Relaxed surfaces of Cu3Ir4O12 (Im-3)

Miller indices refer to the conventional cell with roughly a = 7.5 Å. A slab's termination, or an adsorbate's site, needn't be the most stable one. Unless it was free, the lattice is the bulk crystal's, which may come from another functional.

A (310) slab with OH added as an adsorbate (Cu12HIr16O49, net moment 3.5 μB), relaxed in RPBE with the first 38 atoms held:
78
Lattice="7.4987 0 0 -3.7494 11.8565 0 0 0 23.7021" pbc="T T F"
O 1.614 0.106 6.034
O 5.885 0.106 6.034
O 3.749 1.917 6.344
Ir 1.979 1.752 6.978
Ir 5.52 1.752 6.978
Cu 3.749 7.776 7.01
O 0 10.665 7.147
Cu 0 8.784 7.215
O 0 1.998 7.259
O 2.488 6.221 7.32
O 5.011 6.221 7.32
O -2.077 8.839 7.534
O 2.077 8.839 7.534
Cu 3.749 4.757 7.699
Ir -1.865 11.088 7.734
Ir 1.865 11.088 7.734
O 2.299 3.453 8.13
O 5.2 3.453 8.13
O 0 7.203 8.202
O 3.749 11.285 8.177
Cu 0 1.186 8.941
Cu 3.749 1.186 8.941
Ir -1.875 7.114 8.941
Ir 1.875 7.114 8.941
O 3.749 6.837 9.601
O -1.403 10.753 9.704
O 1.403 10.753 9.704
O 0 2.939 9.765
O -1.336 5.485 9.982
O 1.336 5.485 9.982
Ir 1.875 3.557 10.127
Ir 5.624 3.557 10.127
Cu 0 9.485 10.127
O 2.413 1.629 10.272
O 5.085 1.629 10.272
O 3.749 4.175 10.489
O -1.403 8.218 10.55
O 1.403 8.218 10.55
O 0.006 0.262 10.648
Ir 5.618 0.012 11.316
Cu 0.001 5.924 11.335
Cu 3.75 5.924 11.326
Ir -1.849 11.849 11.31
O 3.758 7.741 12.023
O 0.012 11.665 11.998
O 1.315 3.732 12.062
O 6.102 3.689 12.066
Cu -0.024 2.43 12.43
O 2.411 10.267 12.401
Ir -1.878 8.316 12.543
Ir 1.896 8.313 12.53
O -2.368 10.288 12.453
O -1.412 6.356 12.579
O 1.384 6.363 12.608
O 1.453 1.261 12.803
O 6.141 1.153 12.877
O 3.734 4.947 13.013
O 0.014 8.943 13.041
Ir 5.621 4.755 13.744
Ir 1.856 4.772 13.772
Cu 0.048 10.73 13.786
Cu 3.737 10.732 13.833
O -2.393 8.358 14.344
O 2.407 8.358 14.337
O -0.016 4.554 14.362
O 2.318 3.115 14.641
O 5.183 3.094 14.596
O 3.694 0.577 14.679
Ir 1.804 1.273 14.719
Cu 3.749 7.099 14.804
Ir 5.678 1.286 14.911
O 2.273 11.321 14.919
O -2.409 11.346 15.014
O 2.337 5.871 15.184
O 5.144 5.863 15.159
O 0.036 1.8 15.338
O 5.301 1.409 16.803
H 6.129 1.695 17.24
